Relaxed point defects in CsY2CuS4 (Cmcm)

Each is one defect in a periodic cell, named by the atoms that it adds and removes. Nearby atoms may have rearranged, and its site needn't be the most stable one. Unless it was free, the lattice is the bulk crystal's, which may come from another functional.

One Y vacancy (Cs10Cu10S40Y19, net moment 3 μB), relaxed in r2SCAN:
79
Lattice="-10.0068 -7.0195 0 10.0068 -7.0195 0 0 -14.0389 13.8447" pbc="T T T"
S 0 -0.026 0.014
Y -7.984 -8.895 0.791
Y -3.877 -8.88 0.77
Y 3.877 -8.88 0.77
Y 7.984 -8.895 0.791
S -2.065 -10.663 1.493
S 2.065 -10.663 1.493
S -5.978 -10.559 1.457
S 5.978 -10.559 1.457
S 0 -3.574 1.465
Cs -4.042 -12.573 3.441
Cs 4.042 -12.573 3.441
Cs 0 -12.519 3.414
Cu -1.967 -9.416 3.396
Cu 1.967 -9.416 3.396
Cs -1.972 -5.587 3.391
Cs 1.972 -5.587 3.391
Cu 0 -16.409 3.457
S -1.999 -15.233 3.46
S 1.999 -15.233 3.46
Cu -6.009 -9.381 3.452
Cu 6.009 -9.381 3.452
S -3.981 -8.264 3.47
S 0 -8.349 3.537
S 3.981 -8.264 3.47
S 0 -17.642 5.447
S -6.015 -10.611 5.45
S 6.015 -10.611 5.45
S -2.017 -10.607 5.466
S 2.017 -10.607 5.466
Y -5.998 -15.924 6.104
Y -1.993 -15.924 6.077
Y 1.993 -15.924 6.077
Y 5.998 -15.924 6.104
Y 0 -8.898 6.13
S -8.002 -14.033 6.937
S -4.003 -14.036 6.92
S 0 -14.04 6.918
S 4.003 -14.036 6.92
S 8.002 -14.033 6.937
Y -2.016 -12.158 7.738
Y 2.016 -12.158 7.738
Y 0 -19.165 7.764
Y -6.011 -12.143 7.753
Y 6.011 -12.143 7.753
S -6.004 -17.45 8.386
S 6.004 -17.45 8.386
S -1.999 -17.449 8.384
S 1.999 -17.449 8.384
S 0 -10.49 8.398
S -4.006 -19.837 10.365
S 0 -19.834 10.387
S 4.006 -19.837 10.365
Cu -6.01 -18.685 10.38
Cu -2.006 -18.673 10.383
Cu 2.006 -18.673 10.383
Cu 6.01 -18.685 10.38
Cs -4.006 -15.505 10.41
Cs 0 -15.515 10.409
Cs 4.006 -15.505 10.41
S -2.018 -12.817 10.378
S 2.018 -12.817 10.378
Cu 0 -11.735 10.398
Cs -1.965 -22.529 10.463
Cs 1.965 -22.529 10.463
S 0 -24.628 12.34
S -6.036 -17.449 12.348
S 6.036 -17.449 12.348
S -1.975 -17.462 12.371
S 1.975 -17.462 12.371
Y -4.006 -19.146 13.036
Y 4.006 -19.146 13.036
Y 0 -19.279 13.091
Y -8.011 -19.147 13.13
Y 8.011 -19.147 13.13
S -6.023 -21.062 13.833
S 6.023 -21.062 13.833
S -2.156 -20.915 13.804
S 2.156 -20.915 13.804
